Relaxed structures: amorphous Si79Zr21 oxynitride with 77% N

A learned potential made each cell by melting and quenching, and DFT then relaxed it at 0 K.

A cell of the glass, with its volume free (N46O13Si32Zr9), relaxed in r2SCAN+rVV10:
100
Lattice="10.5969 0 0 0 10.5969 0 0 0 10.5969" pbc="T T T"
Si 4.068 7.139 0.101
N 6.928 0.146 0.161
Si 6.175 1.683 0.204
N 4.613 8.762 0.432
N 4.624 0.954 0.457
N 9.396 1.535 0.685
N 0.477 7.409 0.718
O 9.052 9.27 0.655
O 3.806 3.963 0.925
Zr 5.688 4.449 0.858
Si 0.111 9.091 0.903
N 1.486 2.22 1.023
O 8.008 6.943 1.088
N 6.792 2.676 1.379
N 3.125 7.256 1.623
Si 2.439 3.518 1.718
N 2.755 10.341 1.662
Si 1.529 6.58 1.846
Si 8.372 2.33 1.912
N 1.435 4.866 1.93
Si 3.717 8.89 1.903
N 0.025 9.487 2.545
Zr 1.048 0.556 2.609
O 6.358 5.011 2.639
Zr 9.156 7.817 2.617
Zr 4.202 0.92 2.672
N 8.927 3.726 2.685
O 8.086 1.211 3.097
N 3.136 2.796 3.164
N 4.607 9.482 3.261
Si 7.748 4.742 3.409
N 0.712 6.929 3.373
Zr 10.581 4.74 3.553
N 8.699 6.083 3.762
N 0.51 1.829 4.166
N 2.563 0.031 4.398
N 8.273 8.432 4.373
Si 7.402 1.531 4.547
O 5.977 2.374 4.554
Si 3.182 3.783 4.608
Si 1.758 6.801 4.736
Si 3.711 9.306 4.735
N 1.981 5.025 4.784
N 3.314 7.523 4.803
N 4.599 4.723 4.912
O 6.981 0.085 5.049
Si 1.934 1.422 5.136
N 7.439 4.46 5.149
Si 7.792 6.917 5.073
Si 10.109 1.388 5.475
Si 5.914 3.795 5.48
Si 4.545 6.377 5.457
Si 8.162 9.662 5.485
N 8.607 2.152 5.59
N 6.106 7.048 5.569
N 10.278 4.282 5.664
O 9.659 10.396 5.704
N 2.887 2.626 5.825
Si 8.749 3.775 6.117
Si 1.076 4.964 6.299
N 0.933 6.728 6.29
N 4.403 9.637 6.266
O 8.671 6.619 6.445
N 0.876 1.42 6.611
N 7.592 9.116 6.965
O 4.083 6.271 7.106
N 5.917 3.52 7.17
Si 10.073 6.965 7.177
Zr 5.771 8.371 7.307
Si 2.012 2.51 7.56
N 1.947 4.34 7.634
Si 3.83 10.421 7.69
N 8.653 3.767 7.832
N 10.1 8.5 7.931
Zr 0.333 10.545 8.085
N 3.574 1.637 8.151
Si 4.792 2.865 8.32
Si 3.215 5.408 8.269
N 2.319 9.886 8.28
Si 8.509 9.026 8.369
Si 7.084 3.836 8.488
N 10.323 6.056 8.591
N 5.133 9.917 8.672
O 4.107 4.224 8.922
N 8.94 10.574 8.929
N 1.023 1.868 9.078
Si 9.359 4.793 9.093
O 7.447 7.947 9.193
Zr 1.134 7.728 9.328
N 6.103 2.732 9.454
N 2.931 6.636 9.453
N 7.661 5.12 9.625
Zr 2.519 0.605 10.191
O 10.135 3.906 10.222
N 0.882 9.832 10.226
Si 7.212 6.684 10.309
Si 5.399 10.058 10.323
Si 0.181 2.439 10.489
N 5.545 6.325 10.498
Si 8.611 0.121 10.559

A cell of the glass, with its volume free (N44O14Si32Zr8), relaxed in r2SCAN+rVV10:
98
Lattice="10.3323 0 0 0 10.3323 0 0 0 10.3323" pbc="T T T"
N 4.57 2.755 0.038
Si 8.999 7.02 0.201
N 0.434 7.366 0.423
N 5.575 9.134 0.66
Zr 9.998 9.747 0.709
N 9.776 3.823 0.823
Si 5.534 3.958 0.996
Si 7.138 1.462 1.171
N 1.194 1.14 1.408
N 8.594 0.72 1.5
N 7.11 3.195 1.476
N 2.179 3.624 1.481
O 3.665 0.148 1.589
Si 0.646 2.851 1.682
N 8.943 6.654 1.915
Si 5.141 9.915 2.101
Si 8.662 3.741 2.197
Si 0.186 7.358 2.183
N 5.992 1.036 2.342
N 4.715 3.95 2.496
Si 2.488 0.621 2.555
O 3.65 6.807 2.567
O 6.418 6.631 2.827
N 0.009 9.032 2.8
Si 3.096 3.623 2.926
N 9.932 2.867 3.08
O 1.241 6.622 3.055
Si 7.922 6.263 3.244
Zr 9.199 0.813 3.419
Si 5.018 7.154 3.44
N 5.15 8.867 3.416
N 2.785 2.017 3.583
N 7.993 4.59 3.551
Zr 6.009 2.783 3.702
N 2.509 9.735 3.825
Si 2.717 6.348 3.879
N 2.399 4.649 4.07
Si 0.946 9.334 4.247
N 7.881 1.996 4.57
O 8.527 7.061 4.552
O 0.616 0.641 4.73
N 8.158 9.771 4.696
N 4.402 6.4 4.846
Si 1.988 1.654 5.074
Zr 4.331 9.588 5.14
N 5.609 1.054 5.228
Zr 9.017 3.578 5.309
O 2.081 7.008 5.269
Si 8.877 8.436 5.358
Si 7.284 0.647 5.489
N 4.964 3.712 5.537
Si 1.566 4.456 5.515
O 0.108 5.248 5.683
N 0.242 8.569 5.675
N 0.984 2.861 5.779
Si 4.315 5.259 6.143
O 5.81 8.63 6.077
N 3.301 1.326 6.297
Si 4.881 2.214 6.298
Si 1.668 7.902 6.53
N 7.933 4.896 6.681
N 2.634 4.883 6.754
N 2.917 9.002 6.756
O 8.244 8.033 6.904
N 8.817 2.249 7.071
N 7.337 0.225 7.194
Zr 9.315 6.129 7.217
Si 6.816 8.927 7.258
Si 2.982 0.139 7.535
N 4.966 5.728 7.701
Zr 0.304 2.273 7.765
N 5.796 2.402 7.863
O 1.49 0.556 7.991
Si 7.528 1.702 8.124
N 1.269 7.023 8.056
Si 1.786 5.269 8.197
Zr 6.617 4.688 8.292
N 0.271 4.37 8.389
N 6.14 8.54 8.728
N 4.136 0.182 8.847
O 8.037 3.238 9.168
Si 5.148 1.548 9.287
Si 4.297 5.959 9.315
N 8.576 5.835 9.361
O 2.116 2.333 9.451
N 2.868 4.966 9.483
Si 4.628 8.899 9.54
O 10.15 1.136 9.576
Si 9.317 4.277 9.591
N 3.535 7.567 9.598
Si 1.762 7.872 9.649
Si 1.459 0.832 9.846
N 6.81 0.913 9.78
Si 6.949 9.32 10.026
N 1.607 9.5 10.051
N 5.596 5.274 10.234
N 8.443 8.611 10.208
Si 2.967 3.459 10.309

A cell of the glass, with its volume free (N46O13Si32Zr9), relaxed in r2SCAN+rVV10:
100
Lattice="10.7565 0 0 0 10.7565 0 0 0 10.7565" pbc="T T T"
O 8.384 6.685 0.066
Si 0.702 9.346 0.092
N 3.812 2.899 0.243
Si 3.542 4.563 0.203
O 3.505 0.435 0.3
Si 8.715 4.995 0.278
O 8.664 10.139 0.432
Zr 5.309 1.674 1.037
N 5.149 7.58 1.077
Zr 4.236 9.43 1.094
N 5.974 10.386 1.121
N 9.834 1.599 1.157
Si 9.557 10.723 1.627
N 0.286 9.806 1.652
N 8.838 4.238 1.788
N 3.609 5.273 1.784
O 6.424 5.521 2.102
Si 4.993 6.323 2.129
Si 9.968 2.984 2.223
O 0.775 3.465 2.38
N 6.287 2.829 2.558
Si 7.281 4.214 2.617
O 8.658 10.593 2.958
N 2.934 9.488 3.093
Si 1.218 9.93 3.096
O 1.355 0.802 3.271
Zr 2.234 2.597 3.415
Si 2.974 5.654 3.391
N 4.211 1.431 3.456
N 4.282 6.805 3.649
N 9.448 2.379 3.714
N 1.489 6.192 3.913
Si 5.712 2.152 4.039
Si 8.483 0.993 4.091
O 7.645 4.457 4.154
Si 3.755 10.72 4.204
Si 3.806 8.296 4.294
N 0.363 9.025 4.276
N 3.225 4.312 4.469
N 4.966 9.529 4.539
N 6.895 1.054 4.68
Si 1.039 7.506 4.853
Si 10.265 2.153 5.218
N 9.623 0.537 5.331
N 1.224 2.655 5.339
N 5.402 3.125 5.508
N 2.607 8.154 5.546
Si 10.09 9.679 5.546
N 2.753 0.248 5.661
Zr 6.779 9.759 5.662
Si 4.339 4.542 5.785
N 8.744 8.712 5.898
Zr 7.602 4.171 6.041
Zr 1.343 4.91 6.014
N 0.096 6.692 6.028
O 5.623 5.564 6.109
N 9.396 3.071 6.369
N 8.035 6.122 6.405
Si 2.185 9.539 6.458
Si 2.131 1.664 6.568
Si 9.323 7.213 6.617
N 0.459 9.578 6.833
N 5.998 8.282 6.942
N 3.235 4.998 7.043
Si 6.528 6.696 6.993
Zr 5.342 1.915 7.239
N 5.991 0.037 7.321
N 0.738 1.412 7.608
N 3.361 2.093 7.708
Si 10.319 2.778 7.777
N 0.528 4.18 7.902
N 6.656 3.359 8.116
N 2.427 9.901 8.183
Si 0.766 10.551 8.187
O 9.462 7.302 8.282
Si 5.861 9.39 8.274
O 2.885 7.2 8.506
N 6.576 6.296 8.626
Si 3.309 5.62 8.656
N 9.294 2.24 9.105
Si 6.24 4.752 9.171
Si 3.076 8.667 9.151
Si 7.642 2.658 9.444
N 7.162 9.317 9.409
N 4.694 8.926 9.482
Si 0.767 4.335 9.59
Zr 2.673 1.721 9.742
N 4.657 5.142 9.728
Si 9.753 6.883 9.782
N 0.37 0.001 9.853
N 2.254 5.052 9.904
N 6.82 1.409 10.226
N 0.921 2.74 10.244
N 10.186 5.258 10.189
Zr 6.434 7.571 10.25
Si 10.414 1.623 10.309
N 7.409 4.173 10.312
O 10.681 8.029 10.384
O 2.284 8.839 10.646
Si 7.164 10.519 10.626

A cell of the glass, with its volume free (N46O13Si32Zr9), relaxed in r2SCAN+rVV10:
100
Lattice="10.6993 0 0 0 10.6993 0 0 0 10.6993" pbc="T T T"
O 6.975 2.038 0.143
O 10.243 2.511 0.277
N 6.552 7.873 0.42
N 10.605 8.167 0.549
Si 9.363 3.715 0.86
Si 5.504 6.665 0.9
N 4.581 9.729 0.973
N 0.65 0.273 1.073
N 3.797 7.042 1.217
Si 1.693 4.272 1.261
N 2.306 2.612 1.416
N 10.67 4.669 1.545
Si 10.524 9.564 1.547
O 5.284 3.073 1.59
N 8.79 9.819 1.701
Si 6.751 2.206 1.837
Si 1.657 1.196 2.142
N 8.118 3.266 2.085
Zr 6.56 9.639 2.094
Zr 10.118 6.54 2.199
Si 3.726 3.128 2.355
N 2.996 4.693 2.364
N 5.622 5.923 2.442
Si 3.704 9.669 2.386
O 2.301 8.854 2.532
O 3.094 0.49 2.574
Si 3.859 6.1 2.641
N 6.514 0.919 2.845
N 8.414 5.768 3.293
N 10.604 9.273 3.253
N 0.927 6.738 3.444
Si 9.064 9.913 3.429
N 4.826 9.118 3.592
Si 8.398 4.022 3.667
Si 6.736 5.868 3.67
Si 1.246 8.436 3.673
N 1.099 1.551 3.753
N 7.709 9.037 3.892
N 4.003 2.601 3.983
N 3.562 6.641 4.226
N 9.024 0.614 4.358
N 6.72 4.268 4.475
N 9.603 3.329 4.592
Si 2.591 1.675 4.747
Si 10.303 1.68 4.714
Si 4.656 7.854 4.716
Si 1.921 6.513 4.845
Zr 6.968 0.567 4.865
N 6.208 7.029 4.923
Si 5.267 3.283 5.042
N 1.698 8.241 5.294
Si 7.339 8.316 5.359
N 2.814 0.204 5.602
N 1.545 5.225 5.782
N 5.972 2.025 5.966
N 2.24 2.738 6.084
N 4.54 4.416 6.104
Si 2.62 9.357 6.177
N 6.607 9.623 6.18
Si 2.82 4.278 6.344
N 8.364 7.318 6.29
N 0.015 1.646 6.397
Zr 10.669 3.652 6.426
O 4.057 8.3 6.358
Zr 7.045 5.627 6.569
O 8.575 4.43 7.309
Zr 2.056 1.127 7.511
Si 5.576 1.96 7.66
N 5.477 6.336 7.741
O 2.148 9.607 7.727
Si 8.966 7.844 7.783
Si 6.527 9.856 7.842
Si 4.664 4.777 7.856
O 4.045 1.529 7.982
N 2.964 4.634 8.052
Si 4.492 7.717 8.082
N 6.748 0.83 8.307
N 5.805 3.57 8.393
O 7.706 8.815 8.405
N 0.107 4.223 8.546
O 0.944 6.598 8.502
N 10.151 8.772 8.464
O 8.796 6.497 8.748
N 5.195 9.152 8.675
Si 9.252 4.884 8.788
Si 1.511 5.118 8.896
N 3.291 7.398 9.209
O 1.081 1.09 9.261
Zr 1.186 8.359 9.28
N 9.151 0.368 9.878
Si 7.534 0.802 9.853
Zr 6.368 4.027 10.314
N 8.457 4.431 10.259
Zr 8.663 8.957 10.324
Si 10.612 1.063 10.361
N 5.026 5.495 10.366
Si 5.507 9.2 10.389
N 2.079 5.176 10.532
Si 3.425 6.248 10.451
N 6.86 10.196 10.618

A cell of the glass, with its volume free (N44O14Si32Zr8), relaxed in r2SCAN+rVV10:
98
Lattice="10.538 0 0 0 10.538 0 0 0 10.538" pbc="T T T"
N 2.196 0.16 0.01
O 6.333 1.048 0.131
N 6.303 7.019 0.311
N 8.848 1.156 0.419
N 4.198 5.504 0.417
O 9.668 7.41 0.404
N 0.076 2.902 0.634
N 3.594 8.067 0.643
Si 7.576 0.138 0.734
N 4.336 2.504 0.967
Si 0.338 6.43 0.974
Si 3.091 9.637 1.011
Zr 0.183 0.606 1.07
Si 4.868 4.136 1.236
Si 4.769 6.956 1.197
Zr 7.747 5.898 1.319
N 6.588 4.279 1.367
O 9.797 5.258 1.544
O 9.657 9.538 1.833
Si 10.268 3.724 2.033
O 1.827 9.718 2.173
N 4.256 10.363 2.188
N 1.234 6.702 2.364
N 7.238 10.333 2.39
Si 4.136 2.294 2.661
N 4.135 4.038 2.804
N 5.134 6.625 2.907
N 7.773 7.605 2.912
Si 8.483 9.153 2.89
O 8.937 3.453 2.955
N 0.014 1.339 3.084
Si 5.719 10.535 3.134
N 1.064 3.878 3.158
Si 1.743 5.434 3.24
Si 2.838 10.438 3.246
N 2.703 1.611 3.264
N 5.43 1.7 3.724
Si 1.275 2.264 3.774
Si 6.307 7.606 3.78
Si 4.349 5.32 3.854
Si 9.572 0.792 4.293
N 5.704 9.187 4.272
N 2.831 5.804 4.454
N 9.131 9.722 4.451
Si 8.771 3.496 4.573
N 2.857 9.544 4.61
N 7.211 3.967 4.879
Si 5.881 2.804 5.027
N 8.747 1.897 5.238
O 9.899 4.471 5.21
O 6.404 6.719 5.152
O 1.008 1.786 5.336
N 4.938 4.443 5.337
Si 4.346 9.24 5.341
Zr 1.969 7.745 5.538
Si 6.448 5.226 5.735
Si 9.259 9.252 6.125
O 8.622 7.728 6.183
N 3.882 7.822 6.259
N 6.177 1.87 6.483
N 1.375 6.059 6.522
N 3.399 2.405 6.581
Zr 3.072 4.688 6.616
Si 0.198 4.881 6.578
N 0.365 9.074 6.564
Si 7.925 1.552 6.795
Si 1.742 2.046 6.796
N 4.522 10.194 6.763
O 8.426 10.482 6.954
Si 4.621 1.319 7.168
N 1.073 3.571 7.27
N 7.077 5.438 7.318
Si 8.394 6.689 7.41
N 9.556 5.409 7.659
Si 4.138 8.792 7.684
N 1.528 0.75 7.945
N 8.412 2.661 8.038
Si 1.024 9.633 8.014
Si 8.292 4.339 8.158
N 3.889 5.454 8.255
O 2.47 8.706 8.333
N 8.1 7.61 8.753
N 5.186 8.152 8.776
N 4.256 1.102 8.886
Si 2.576 1.185 9.29
Zr 5.753 5.281 9.278
O 10.469 9.303 9.27
N 5.832 3.297 9.433
O 2.267 2.769 9.544
Zr 0.694 3.918 9.494
Zr 2.929 6.709 9.553
Si 6.636 8.172 9.587
N 8.137 4.806 9.794
Si 9.129 8.493 9.808
Si 5.077 1.943 10.088
N 1.179 5.822 10.159
N 7.703 9.328 10.296
Zr 7.745 2.876 10.425
